Relaxed structures from a DFT study of these cases:
- 1-octanethiol adsorbed on amorphous Si3N4 with 4.3 NH2 and 4.3 NH per nm²
- the reaction OctSH → C8H17S* + H* (by S-H scission, opening one of the surface's Si-N bonds; OctSH = 1-octanethiol) on amorphous Si3N4 with 4.3 NH2 and 4.3 NH per nm²
- the reaction NH2* + OctSH → C8H17S* + NH3 (OctSH = 1-octanethiol) on amorphous Si3N4 with 4.3 NH2 and 4.3 NH per nm²

They can include metastable forms and reference structures, such as a clean host or a free molecule. Learned potentials proposed many of the starting structures, and made any amorphous part.

A slab (C8H74N92SSi62), relaxed in r2SCAN+rVV10 with the first 78 atoms held:
237
Lattice="14.8504 0 0 -0.2059 15.6823 0 0 0 32.5" pbc="T T F"
H 13.02 4.703 6
H 5.492 12.544 6
H 11.577 2.737 6.169
H 2.224 5.796 6.18
H 4.048 10.578 6.169
H 9.546 13.637 6.18
H 4.895 0.087 6.398
H 6.408 2.757 6.418
H 12.217 7.928 6.398
H 13.73 10.598 6.418
H 0.223 4.558 6.589
H 7.545 12.399 6.589
H 4.157 3.87 6.727
H 11.479 11.711 6.727
H 0.017 7.137 6.786
H 7.34 14.978 6.786
Si 12.192 3.86 6.898
Si 4.664 11.701 6.898
H 9.923 7.277 7.009
H 2.395 15.118 7.009
H 13.265 0.943 7.178
H 5.736 8.784 7.178
N 12.342 7.451 7.282
N 4.814 15.292 7.282
H 1.965 1.413 7.474
N 8.97 2.868 7.483
N 0.587 4.529 7.536
Si 2.178 5.07 7.478
H 9.287 9.254 7.474
N 1.441 10.709 7.483
N 7.909 12.37 7.536
Si 9.501 12.911 7.478
N 3.631 4.099 7.553
H 8.647 6.42 7.608
H 5.314 6.986 7.606
N 10.953 11.94 7.553
H 1.118 14.262 7.608
H 12.636 14.827 7.606
Si 7.124 2.7 7.714
N 10.98 4.927 7.706
Si 14.446 10.541 7.714
N 3.452 12.768 7.706
N 5.484 6.014 7.828
N 12.807 13.855 7.828
Si 10.975 6.671 7.867
Si 13.918 7.426 7.882
Si 3.447 14.512 7.867
Si 6.389 15.267 7.882
N 8.33 5.551 8.019
N 0.802 13.392 8.019
N 13.073 3.293 8.276
N 5.545 11.134 8.276
N 2.119 1.667 8.433
Si 9.514 4.366 8.401
N 9.441 9.508 8.433
Si 1.986 12.207 8.401
N 6.909 1.189 8.522
Si 13.011 1.568 8.501
N 14.232 9.03 8.522
Si 5.483 9.41 8.501
Si 4.238 5.205 8.708
Si 11.56 13.046 8.708
Si 14.318 4.451 8.774
Si 6.811 5.541 8.783
N 2.79 6.118 8.84
Si 6.79 12.292 8.774
Si 14.133 13.382 8.783
N 10.112 13.959 8.84
Si 9.845 1.893 8.914
N 6.641 3.792 8.904
Si 2.317 9.734 8.914
N 13.964 11.633 8.904
N 11.346 1.037 8.985
N 3.818 8.878 8.985
N 14.023 6.166 9.137
N 6.495 14.007 9.137
N 10.729 7.092 9.543
N 3.201 14.934 9.543
Si 3.14 1.026 9.627
N 14.39 1.17 9.557
Si 0.963 2.196 9.615
Si 10.461 8.868 9.629
N 6.86 9.009 9.56
Si 8.285 10.035 9.616
N 9.855 3.392 9.786
Si 2.903 7.547 9.837
N 2.331 11.232 9.789
Si 10.222 15.385 9.837
N 9.028 0.711 9.894
N 1.5 8.55 9.892
N 4.624 1.684 9.997
Si 5.542 3.097 10.039
N 0.445 3.791 10.002
N 11.946 9.525 9.997
Si 12.864 10.937 10.04
N 7.771 11.632 9.996
Si 7.38 1.085 10.217
Si 14.704 8.927 10.219
N 4.679 4.536 10.345
N 6.426 6.386 10.315
N 12.001 12.377 10.342
N 13.738 14.232 10.311
N 2.151 1.869 10.806
Si 13.799 6.344 10.822
N 9.471 9.707 10.808
Si 6.272 14.184 10.823
Si 14.513 0.034 10.891
Si 6.991 7.873 10.898
N 6.783 2.482 11.1
Si 11.022 6.262 11.103
N 14.102 10.321 11.104
Si 3.497 14.101 11.1
N 6.358 0.111 11.255
N 12.51 5.325 11.277
N 13.678 7.951 11.25
N 4.981 13.168 11.269
Si 10.177 3.414 11.445
Si 5.729 5.369 11.51
N 3.527 7.371 11.452
Si 2.653 11.258 11.452
Si 13.045 13.213 11.507
N 10.837 15.206 11.456
Si 4.929 1.017 11.614
Si 0.703 4.346 11.624
N 0.393 5.979 11.594
N 8.431 7.309 11.623
Si 12.254 8.86 11.617
Si 8.028 12.181 11.619
N 7.718 13.817 11.59
N 0.898 15.154 11.611
N 11.704 2.65 11.806
N 9.96 5.091 11.765
N 4.183 10.508 11.832
N 2.429 12.938 11.76
N 11.079 7.673 12.143
N 3.547 15.517 12.139
N 2.307 4.333 12.245
N 9.632 12.169 12.238
N 13.686 0.75 12.257
Si 11.934 0.939 12.263
Si 2.69 2.667 12.258
N 6.164 8.589 12.264
Si 4.414 8.793 12.273
Si 10.014 10.502 12.264
Si 12.725 3.964 12.377
N 7.172 4.755 12.375
Si 8.526 5.785 12.434
Si 5.211 11.826 12.398
N 14.492 12.601 12.359
Si 0.993 13.628 12.419
N 9.085 2.659 12.525
Si 7.445 3.072 12.545
Si 3.113 5.93 12.534
H 0.541 6.476 12.466
N 1.551 10.495 12.516
Si 10.427 13.759 12.541
H 7.848 14.301 12.472
N 4.333 2.331 12.591
N 14.392 3.476 12.593
N 11.659 10.174 12.59
Si -0.087 10.916 12.55
N 6.873 11.306 12.579
Si 2.141 0.121 12.834
N 4.76 5.657 12.895
Si 9.469 7.959 12.85
N 12.079 13.502 12.897
Si 14.687 1.881 13.219
H 9.491 2.032 13.211
Si 7.168 9.724 13.225
H 1.964 9.915 13.238
N 1.61 1.706 13.307
N 8.941 9.545 13.316
H 4.813 2.637 13.431
H 12.136 10.473 13.435
H 5.091 5.185 13.724
H 12.41 13.012 13.716
N 2.151 6.501 13.818
N 9.467 14.304 13.847
N 11.325 0.922 13.894
N 9.007 6.639 13.886
N 3.809 8.775 13.904
N 1.469 14.487 13.876
N 6.734 2.515 14.029
N 12.235 4.482 13.961
N 14.05 10.412 14.042
N 4.793 12.422 13.958
H 11.241 4.638 14.077
H 2.159 7.458 14.135
H 3.878 12.834 14.079
H 6.763 1.521 14.223
H 9.475 15.25 14.191
H 14.018 9.434 14.311
H 11.559 0.077 14.404
H 11.736 1.693 14.412
H 1.635 5.864 14.398
H 4.041 7.934 14.42
H 4.217 9.552 14.416
H 8.923 13.653 14.388
H 12.452 6.654 14.463
H 9.592 6.286 14.63
H 2.043 14.107 14.615
H 12.577 3.879 14.702
N 14.04 1.801 14.826
N 6.525 9.658 14.833
H 14.327 10.962 14.844
H 5.05 11.849 14.75
H 7.052 3.011 14.852
H 4.653 0.141 15.004
H 13.883 0.85 15.141
H 14.511 5.421 15.129
H 6.378 8.71 15.161
H 3.172 2.182 15.334
H 1.459 3.824 15.354
H 14.651 2.246 15.501
S 12.564 7.518 15.5
H 7.134 10.117 15.5
C 4.797 0.115 16.088
C 14.622 5.752 16.169
H 0.492 6.576 16.168
H 5.703 0.683 16.319
C 3.309 2.144 16.42
C 1.596 4.017 16.427
H 4.773 14.757 16.367
H 2.391 4.77 16.494
H 2.703 0.101 16.59
C 13.274 6.277 16.633
H 4.179 2.773 16.65
H 12.556 5.46 16.732
C 3.593 0.7 16.816
H 1.258 1.976 17.017
H 14.389 3.801 17.039
C 0.302 4.589 17.002
C 2.062 2.721 17.082
H 13.348 6.767 17.607
H 3.741 0.633 17.9
H 0.46 4.903 18.04
H 2.235 2.88 18.153

A slab (C8H74N92SSi62), relaxed in r2SCAN+rVV10 with the first 78 atoms held:
237
Lattice="14.8504 0 0 -0.2059 15.6823 0 0 0 32.5" pbc="T T F"
H 13.02 4.703 6
H 5.492 12.544 6
H 11.577 2.737 6.169
H 2.224 5.796 6.18
H 4.048 10.578 6.169
H 9.546 13.637 6.18
H 4.895 0.087 6.398
H 6.408 2.757 6.418
H 12.217 7.928 6.398
H 13.73 10.598 6.418
H 0.223 4.558 6.589
H 7.545 12.399 6.589
H 4.157 3.87 6.727
H 11.479 11.711 6.727
H 0.017 7.137 6.786
H 7.34 14.978 6.786
Si 12.192 3.86 6.898
Si 4.664 11.701 6.898
H 9.923 7.277 7.009
H 2.395 15.118 7.009
H 13.265 0.943 7.178
H 5.736 8.784 7.178
N 12.342 7.451 7.282
N 4.814 15.292 7.282
H 1.965 1.413 7.474
N 8.97 2.868 7.483
N 0.587 4.529 7.536
Si 2.178 5.07 7.478
H 9.287 9.254 7.474
N 1.441 10.709 7.483
N 7.909 12.37 7.536
Si 9.501 12.911 7.478
N 3.631 4.099 7.553
H 8.647 6.42 7.608
H 5.314 6.986 7.606
N 10.953 11.94 7.553
H 1.118 14.262 7.608
H 12.636 14.827 7.606
Si 7.124 2.7 7.714
N 10.98 4.927 7.706
Si 14.446 10.541 7.714
N 3.452 12.768 7.706
N 5.484 6.014 7.828
N 12.807 13.855 7.828
Si 10.975 6.671 7.867
Si 13.918 7.426 7.882
Si 3.447 14.512 7.867
Si 6.389 15.267 7.882
N 8.33 5.551 8.019
N 0.802 13.392 8.019
N 13.073 3.293 8.276
N 5.545 11.134 8.276
N 2.119 1.667 8.433
Si 9.514 4.366 8.401
N 9.441 9.508 8.433
Si 1.986 12.207 8.401
N 6.909 1.189 8.522
Si 13.011 1.568 8.501
N 14.232 9.03 8.522
Si 5.483 9.41 8.501
Si 4.238 5.205 8.708
Si 11.56 13.046 8.708
Si 14.318 4.451 8.774
Si 6.811 5.541 8.783
N 2.79 6.118 8.84
Si 6.79 12.292 8.774
Si 14.133 13.382 8.783
N 10.112 13.959 8.84
Si 9.845 1.893 8.914
N 6.641 3.792 8.904
Si 2.317 9.734 8.914
N 13.964 11.633 8.904
N 11.346 1.037 8.985
N 3.818 8.878 8.985
N 14.023 6.166 9.137
N 6.495 14.007 9.137
N 10.729 7.092 9.543
N 3.201 14.934 9.543
Si 3.139 1.027 9.628
N 14.388 1.171 9.559
Si 0.964 2.196 9.616
Si 10.462 8.868 9.628
N 6.86 9.007 9.56
Si 8.284 10.033 9.616
N 9.861 3.392 9.788
Si 2.901 7.545 9.839
N 2.332 11.232 9.787
Si 10.225 15.386 9.837
N 9.029 0.71 9.892
N 1.499 8.551 9.891
N 4.624 1.683 10
Si 5.544 3.095 10.04
N 0.448 3.793 9.999
N 11.944 9.526 9.998
Si 12.863 10.937 10.038
N 7.77 11.63 9.997
Si 7.382 1.084 10.216
Si 14.703 8.927 10.218
N 4.678 4.533 10.344
N 6.423 6.382 10.317
N 11.999 12.377 10.343
N 13.738 14.233 10.313
N 2.15 1.868 10.807
Si 13.801 6.345 10.821
N 9.47 9.705 10.809
Si 6.27 14.185 10.824
Si 14.516 0.035 10.895
Si 6.983 7.871 10.897
N 6.793 2.484 11.094
Si 11.022 6.263 11.101
N 14.099 10.32 11.102
Si 3.494 14.101 11.101
N 13.677 7.952 11.248
N 6.357 0.112 11.255
N 12.51 5.327 11.271
N 4.98 13.167 11.27
Si 10.181 3.415 11.448
Si 5.723 5.365 11.512
N 3.514 7.368 11.459
Si 2.655 11.257 11.45
Si 13.044 13.213 11.508
N 10.845 15.21 11.455
Si 4.925 1.012 11.616
Si 0.708 4.348 11.62
N 0.393 5.981 11.596
N 8.424 7.305 11.62
Si 12.255 8.86 11.618
Si 8.024 12.182 11.621
N 7.715 13.816 11.591
N 0.901 15.152 11.611
N 11.709 2.657 11.824
N 9.957 5.093 11.764
N 4.182 10.503 11.828
N 2.426 12.936 11.758
N 11.076 7.674 12.141
N 3.546 15.513 12.142
N 2.311 4.33 12.237
N 9.628 12.171 12.246
N 13.695 0.752 12.265
Si 11.943 0.941 12.271
Si 2.692 2.665 12.26
N 6.157 8.585 12.262
Si 4.404 8.787 12.275
Si 10.011 10.504 12.262
Si 12.736 3.973 12.374
N 7.167 4.75 12.381
Si 8.52 5.781 12.43
Si 5.206 11.823 12.395
N 14.488 12.598 12.362
Si 0.991 13.626 12.42
N 9.088 2.654 12.522
Si 7.447 3.064 12.544
Si 3.106 5.924 12.546
H 0.53 6.474 12.473
N 1.554 10.493 12.512
Si -0.083 10.913 12.544
Si 10.425 13.765 12.539
H 7.861 14.301 12.471
N 4.34 2.336 12.584
N 14.397 3.477 12.584
N 11.654 10.172 12.594
N 6.869 11.306 12.58
Si 2.141 0.119 12.838
Si 9.465 7.959 12.838
N 4.757 5.658 12.896
N 12.076 13.5 12.899
Si 14.695 1.89 13.224
H 9.499 2.053 13.227
Si 7.157 9.721 13.22
H 1.964 9.902 13.227
N 1.617 1.705 13.314
N 8.932 9.541 13.312
H 12.149 10.486 13.424
H 4.797 2.596 13.452
H 5.093 5.197 13.729
H 12.404 13.007 13.717
N 9.447 14.343 13.815
N 11.345 0.919 13.907
N 12.267 4.553 13.947
N 2.153 6.46 13.855
N 9.004 6.64 13.883
N 3.787 8.772 13.899
N 1.463 14.484 13.876
N 6.748 2.488 14.029
H 11.304 4.86 14.015
N 14.061 10.377 14.029
N 4.777 12.414 13.955
H 3.865 12.835 14.059
H 6.838 1.497 14.222
H 2.11 7.414 14.175
H 9.506 15.289 14.157
H 14.124 9.387 14.263
H 11.588 0.067 14.403
H 11.783 1.677 14.422
H 1.622 5.812 14.412
H 3.984 7.921 14.415
H 4.205 9.535 14.421
H 8.967 13.702 14.424
H 13.438 6.098 14.571
H 9.578 6.265 14.624
H 2.022 14.108 14.627
H 12.492 3.927 14.711
H 5.001 11.821 14.743
N 14.038 1.853 14.829
H 7.047 3.001 14.849
N 6.494 9.66 14.818
H 14.362 10.911 14.835
H 11.679 8.66 14.995
H 13.955 0.916 15.206
H 6.362 8.718 15.167
H 10.038 10.449 15.403
H 14.599 2.394 15.478
S 14.04 6.952 15.453
H 7.059 10.162 15.493
H 8.256 12.022 15.486
H 6.503 13.907 15.453
C 11.92 8.65 16.064
H 11.826 6.484 16.24
H 12.684 9.421 16.203
C 12.524 7.304 16.421
C 10.228 10.441 16.482
C 6.74 14.081 16.506
C 8.446 12.216 16.552
H 9.238 12.975 16.582
H 7.528 14.837 16.565
H 9.87 8.328 16.667
H 11.046 11.149 16.662
C 10.683 9.038 16.866
H 5.846 14.495 16.977
H 6.379 12.046 17.125
H 8.204 10.155 17.164
C 8.975 10.937 17.192
C 7.184 12.789 17.183
H 12.804 7.27 17.476
H 10.895 8.984 17.941
H 7.36 12.964 18.25
H 9.179 11.111 18.255

A slab (C8H74N92SSi62), relaxed in r2SCAN+rVV10 with the first 78 atoms held:
237
Lattice="14.8504 0 0 -0.2059 15.6823 0 0 0 32.5" pbc="T T F"
H 13.02 4.703 6
H 5.492 12.544 6
H 11.577 2.737 6.169
H 2.224 5.796 6.18
H 4.048 10.578 6.169
H 9.546 13.637 6.18
H 4.895 0.087 6.398
H 6.408 2.757 6.418
H 12.217 7.928 6.398
H 13.73 10.598 6.418
H 0.223 4.558 6.589
H 7.545 12.399 6.589
H 4.157 3.87 6.727
H 11.479 11.711 6.727
H 0.017 7.137 6.786
H 7.34 14.978 6.786
Si 12.192 3.86 6.898
Si 4.664 11.701 6.898
H 9.923 7.277 7.009
H 2.395 15.118 7.009
H 13.265 0.943 7.178
H 5.736 8.784 7.178
N 12.342 7.451 7.282
N 4.814 15.292 7.282
H 1.965 1.413 7.474
N 8.97 2.868 7.483
N 0.587 4.529 7.536
Si 2.178 5.07 7.478
H 9.287 9.254 7.474
N 1.441 10.709 7.483
N 7.909 12.37 7.536
Si 9.501 12.911 7.478
N 3.631 4.099 7.553
H 8.647 6.42 7.608
H 5.314 6.986 7.606
N 10.953 11.94 7.553
H 1.118 14.262 7.608
H 12.636 14.827 7.606
Si 7.124 2.7 7.714
N 10.98 4.927 7.706
Si 14.446 10.541 7.714
N 3.452 12.768 7.706
N 5.484 6.014 7.828
N 12.807 13.855 7.828
Si 10.975 6.671 7.867
Si 13.918 7.426 7.882
Si 3.447 14.512 7.867
Si 6.389 15.267 7.882
N 8.33 5.551 8.019
N 0.802 13.392 8.019
N 13.073 3.293 8.276
N 5.545 11.134 8.276
N 2.119 1.667 8.433
Si 9.514 4.366 8.401
N 9.441 9.508 8.433
Si 1.986 12.207 8.401
N 6.909 1.189 8.522
Si 13.011 1.568 8.501
N 14.232 9.03 8.522
Si 5.483 9.41 8.501
Si 4.238 5.205 8.708
Si 11.56 13.046 8.708
Si 14.318 4.451 8.774
Si 6.811 5.541 8.783
N 2.79 6.118 8.84
Si 6.79 12.292 8.774
Si 14.133 13.382 8.783
N 10.112 13.959 8.84
Si 9.845 1.893 8.914
N 6.641 3.792 8.904
Si 2.317 9.734 8.914
N 13.964 11.633 8.904
N 11.346 1.037 8.985
N 3.818 8.878 8.985
N 14.023 6.166 9.137
N 6.495 14.007 9.137
N 10.729 7.092 9.543
N 3.201 14.934 9.543
Si 3.137 1.026 9.631
N 14.388 1.17 9.559
Si 0.962 2.194 9.615
Si 10.451 8.86 9.637
N 6.856 9.006 9.56
Si 8.278 10.032 9.611
N 9.845 3.394 9.784
Si 2.897 7.544 9.84
N 2.326 11.231 9.788
Si 10.228 15.387 9.843
N 9.03 0.711 9.897
N 1.494 8.558 9.898
N 4.622 1.683 10.002
Si 5.543 3.095 10.04
N 0.45 3.791 9.994
N 11.93 9.533 9.989
Si 12.844 10.936 10.006
N 7.77 11.631 9.994
Si 7.383 1.085 10.216
Si 14.689 8.913 10.219
N 4.678 4.534 10.344
N 6.426 6.381 10.318
N 11.999 12.378 10.341
N 13.746 14.234 10.303
N 2.145 1.863 10.811
Si 13.807 6.332 10.824
N 9.448 9.692 10.812
Si 6.283 14.185 10.827
Si 14.52 0.036 10.898
Si 6.989 7.869 10.898
N 6.792 2.484 11.095
Si 11.038 6.289 11.12
N 14.003 10.286 11.141
Si 3.508 14.098 11.096
N 13.673 7.935 11.237
N 6.361 0.112 11.254
N 12.517 5.332 11.305
N 4.993 13.163 11.265
Si 10.179 3.428 11.436
Si 2.66 11.256 11.45
Si 5.722 5.367 11.512
N 3.512 7.361 11.457
Si 13.083 13.19 11.486
N 10.85 15.21 11.462
Si 4.928 1.01 11.617
Si 0.703 4.333 11.621
N 0.406 5.971 11.588
N 8.428 7.304 11.627
Si 12.306 8.926 11.63
Si 8.028 12.179 11.618
N 7.728 13.816 11.6
N 0.905 15.142 11.609
N 11.698 2.651 11.773
N 9.967 5.107 11.759
N 4.185 10.496 11.822
N 2.447 12.931 11.754
N 11.092 7.726 12.15
N 3.552 15.507 12.141
N 2.305 4.317 12.245
N 9.634 12.155 12.235
N 13.694 0.747 12.266
Si 11.952 0.953 12.264
Si 2.688 2.652 12.269
N 6.156 8.576 12.263
Si 4.406 8.78 12.269
Si 9.981 10.477 12.273
N 14.526 12.568 12.306
Si 12.726 3.932 12.375
N 7.165 4.751 12.383
Si 8.524 5.778 12.429
Si 5.21 11.819 12.392
Si 1.009 13.612 12.409
N 9.091 2.684 12.53
Si 7.443 3.067 12.545
Si 3.1 5.913 12.544
H 0.549 6.46 12.467
N 1.559 10.497 12.516
Si 10.448 13.743 12.529
H 7.876 14.298 12.482
N 4.341 2.333 12.586
N 14.389 3.456 12.57
Si -0.081 10.882 12.555
N 6.873 11.299 12.574
N 11.627 10.165 12.69
Si 2.146 0.101 12.842
Si 9.469 7.951 12.85
H 12.071 11.07 12.826
N 4.753 5.657 12.898
N 12.085 13.333 12.863
H 1.943 9.781 13.125
H 9.472 2.014 13.187
Si 7.148 9.715 13.222
N 1.626 1.682 13.327
Si 14.706 1.879 13.269
N 8.918 9.526 13.326
H 4.788 2.578 13.463
H 5.085 5.18 13.724
N 2.132 6.453 13.845
H 12.523 13.446 13.765
N 9.526 14.363 13.82
N 11.386 1.005 13.913
N 9.014 6.627 13.887
N 3.778 8.759 13.891
N 4.781 12.411 13.949
N 1.471 14.46 13.867
N 6.753 2.466 14.025
N 12.194 4.216 14.006
N 14.194 10.161 13.991
H 11.245 4.567 14.074
H 3.875 12.844 14.057
H 6.834 1.468 14.188
H 2.151 7.391 14.21
H 9.72 15.3 14.152
H 11.526 1.946 14.277
H 13.233 10.161 14.286
H 1.633 5.788 14.415
H 13.803 7.446 14.374
H 4.021 7.922 14.411
H 4.162 9.544 14.407
H 11.868 0.373 14.543
H 12.809 4.831 14.535
H 9.159 13.739 14.521
H 9.6 6.235 14.609
H 1.998 14.084 14.64
H 5.013 11.83 14.742
N 6.473 9.673 14.814
H -0.023 10.062 14.77
N 14.21 1.756 14.908
H 7.08 2.946 14.853
H 11.836 8.849 15.02
H 13.471 2.381 15.201
H 6.357 8.737 15.185
H 10.167 10.565 15.405
H 8.332 12.063 15.444
H 6.62 13.962 15.376
H 7.022 10.204 15.48
H 0.133 1.814 15.554
S 13.996 6.828 15.556
H 11.613 6.518 15.793
C 11.938 8.635 16.09
C 12.347 7.183 16.255
H 9.821 8.359 16.413
C 6.8 14.115 16.444
H 12.742 9.276 16.469
C 10.269 10.457 16.491
C 8.485 12.236 16.52
H 9.282 12.989 16.596
H 7.588 14.865 16.557
C 10.629 9.005 16.78
H 11.097 11.109 16.795
H 5.885 14.527 16.874
H 6.396 12.073 17.012
H 8.214 10.16 17.06
C 7.205 12.808 17.115
C 8.982 10.939 17.15
H 12.427 6.907 17.309
H 10.709 8.834 17.861
H 9.133 11.081 18.227
H 7.341 12.961 18.191

A slab (C8H74N92SSi62), relaxed in r2SCAN+rVV10 with the first 78 atoms held:
237
Lattice="14.8504 0 0 -0.2059 15.6823 0 0 0 32.5" pbc="T T F"
H 13.02 4.703 6
H 5.492 12.544 6
H 11.577 2.737 6.169
H 2.224 5.796 6.18
H 4.048 10.578 6.169
H 9.546 13.637 6.18
H 4.895 0.087 6.398
H 6.408 2.757 6.418
H 12.217 7.928 6.398
H 13.73 10.598 6.418
H 0.223 4.558 6.589
H 7.545 12.399 6.589
H 4.157 3.87 6.727
H 11.479 11.711 6.727
H 0.017 7.137 6.786
H 7.34 14.978 6.786
Si 12.192 3.86 6.898
Si 4.664 11.701 6.898
H 9.923 7.277 7.009
H 2.395 15.118 7.009
H 13.265 0.943 7.178
H 5.736 8.784 7.178
N 12.342 7.451 7.282
N 4.814 15.292 7.282
H 1.965 1.413 7.474
N 8.97 2.868 7.483
N 0.587 4.529 7.536
Si 2.178 5.07 7.478
H 9.287 9.254 7.474
N 1.441 10.709 7.483
N 7.909 12.37 7.536
Si 9.501 12.911 7.478
N 3.631 4.099 7.553
H 8.647 6.42 7.608
H 5.314 6.986 7.606
N 10.953 11.94 7.553
H 1.118 14.262 7.608
H 12.636 14.827 7.606
Si 7.124 2.7 7.714
N 10.98 4.927 7.706
Si 14.446 10.541 7.714
N 3.452 12.768 7.706
N 5.484 6.014 7.828
N 12.807 13.855 7.828
Si 10.975 6.671 7.867
Si 13.918 7.426 7.882
Si 3.447 14.512 7.867
Si 6.389 15.267 7.882
N 8.33 5.551 8.019
N 0.802 13.392 8.019
N 13.073 3.293 8.276
N 5.545 11.134 8.276
N 2.119 1.667 8.433
Si 9.514 4.366 8.401
N 9.441 9.508 8.433
Si 1.986 12.207 8.401
N 6.909 1.189 8.522
Si 13.011 1.568 8.501
N 14.232 9.03 8.522
Si 5.483 9.41 8.501
Si 4.238 5.205 8.708
Si 11.56 13.046 8.708
Si 14.318 4.451 8.774
Si 6.811 5.541 8.783
N 2.79 6.118 8.84
Si 6.79 12.292 8.774
Si 14.133 13.382 8.783
N 10.112 13.959 8.84
Si 9.845 1.893 8.914
N 6.641 3.792 8.904
Si 2.317 9.734 8.914
N 13.964 11.633 8.904
N 11.346 1.037 8.985
N 3.818 8.878 8.985
N 14.023 6.166 9.137
N 6.495 14.007 9.137
N 10.729 7.092 9.543
N 3.201 14.934 9.543
Si 3.139 1.027 9.629
N 14.387 1.169 9.561
Si 0.963 2.194 9.616
Si 10.462 8.868 9.626
N 6.86 9.007 9.559
Si 8.284 10.033 9.616
N 9.862 3.39 9.787
Si 2.903 7.546 9.838
N 2.332 11.232 9.787
Si 10.224 15.386 9.837
N 9.028 0.709 9.892
N 1.5 8.55 9.891
N 4.624 1.684 10.001
Si 5.544 3.095 10.041
N 0.448 3.791 9.997
N 11.945 9.524 9.997
Si 12.865 10.937 10.038
N 7.77 11.63 9.997
Si 7.381 1.085 10.217
Si 14.705 8.926 10.217
N 4.678 4.534 10.344
N 6.424 6.382 10.317
N 12 12.375 10.343
N 13.74 14.229 10.316
N 2.149 1.868 10.808
Si 13.801 6.346 10.823
N 9.471 9.704 10.807
Si 6.269 14.186 10.824
Si 14.516 0.033 10.898
Si 6.985 7.871 10.896
N 6.794 2.485 11.094
Si 11.019 6.261 11.098
N 14.107 10.322 11.097
Si 3.492 14.101 11.101
N 6.356 0.113 11.255
N 12.508 5.33 11.273
N 13.679 7.953 11.254
N 4.979 13.169 11.27
Si 10.18 3.412 11.45
Si 2.657 11.258 11.45
Si 5.722 5.366 11.512
N 3.523 7.372 11.454
Si 13.045 13.21 11.51
N 10.843 15.207 11.455
Si 4.923 1.012 11.618
Si 0.707 4.348 11.618
N 0.395 5.981 11.589
N 8.426 7.306 11.619
Si 12.251 8.857 11.615
Si 8.025 12.182 11.62
N 7.715 13.817 11.591
N 0.901 15.148 11.612
N 11.709 2.652 11.827
N 9.951 5.093 11.754
N 4.185 10.506 11.828
N 2.426 12.935 11.76
N 11.077 7.67 12.144
N 3.544 15.513 12.143
N 2.308 4.332 12.242
N 9.63 12.169 12.239
N 13.697 0.751 12.27
Si 11.943 0.936 12.275
Si 2.687 2.665 12.265
N 6.162 8.587 12.262
Si 4.411 8.79 12.272
Si 10.012 10.504 12.259
Si 12.73 3.974 12.375
N 7.164 4.751 12.382
Si 8.518 5.78 12.427
Si 5.209 11.827 12.398
N 14.487 12.593 12.373
Si 0.991 13.624 12.425
N 9.086 2.651 12.521
Si 7.446 3.066 12.545
Si 3.105 5.928 12.542
H 0.55 6.47 12.466
N 1.557 10.491 12.513
Si -0.08 10.91 12.542
Si 10.426 13.762 12.537
H 7.855 14.3 12.473
N 4.337 2.336 12.586
N 14.393 3.48 12.578
N 11.658 10.173 12.588
N 6.872 11.307 12.583
Si 2.137 0.119 12.84
Si 9.465 7.958 12.839
N 4.755 5.66 12.898
N 12.076 13.497 12.897
Si 14.689 1.899 13.23
H 9.502 2.066 13.237
Si 7.162 9.722 13.221
H 1.973 9.908 13.232
N 1.611 1.703 13.315
N 8.938 9.542 13.312
H 12.136 10.462 13.435
H 4.793 2.594 13.454
H 5.086 5.185 13.725
H 12.408 13.019 13.723
N 2.137 6.509 13.816
N 9.454 14.318 13.826
N 11.345 0.898 13.91
N 12.239 4.568 13.932
H 11.361 5.073 13.925
N 9.003 6.638 13.881
N 3.805 8.781 13.902
N 1.462 14.484 13.878
N 6.746 2.494 14.03
N 14.066 10.347 14.028
N 4.782 12.42 13.957
H 2.163 7.465 14.132
H 3.875 12.85 14.064
H 6.844 1.505 14.231
H 14.155 9.359 14.236
H 9.494 15.26 14.181
H 11.572 0.026 14.379
H 11.839 1.616 14.435
H 1.635 5.894 14.435
H 4.023 7.938 14.422
H 4.22 9.554 14.413
H 8.962 13.664 14.411
H 9.561 6.261 14.633
H 2.016 14.111 14.635
H 12.239 3.884 14.679
N 14.003 1.904 14.819
H 7.033 3.016 14.848
N 6.513 9.657 14.825
H 14.361 10.87 14.844
H 5.013 11.838 14.75
H 13.926 5.281 14.945
H 12.468 7.508 15.146
H 6.372 8.714 15.166
H 10.816 9.527 15.25
H 14.018 1.004 15.285
H 14.437 2.587 15.433
H 9.024 11.372 15.384
H 7.097 10.143 15.496
H 7.118 13.114 15.561
S 14.52 5.557 16.137
C 12.637 7.65 16.221
H 13.473 8.351 16.324
C 10.987 9.599 16.329
H 11.815 10.306 16.467
C 9.261 11.486 16.451
H 10.08 12.215 16.501
H 8.216 14.097 16.549
C 7.47 13.297 16.581
H 10.549 7.538 16.738
H 12.207 5.603 16.77
C 13.027 6.321 16.849
C 11.388 8.233 16.874
H 8.924 9.407 16.874
C 9.731 10.143 16.997
C 8.053 12.036 17.204
H 6.616 13.669 17.151
H 7.274 11.265 17.259
H 13.244 6.447 17.913
H 11.546 8.307 17.957
H 9.9 10.23 18.078
H 8.341 12.231 18.243
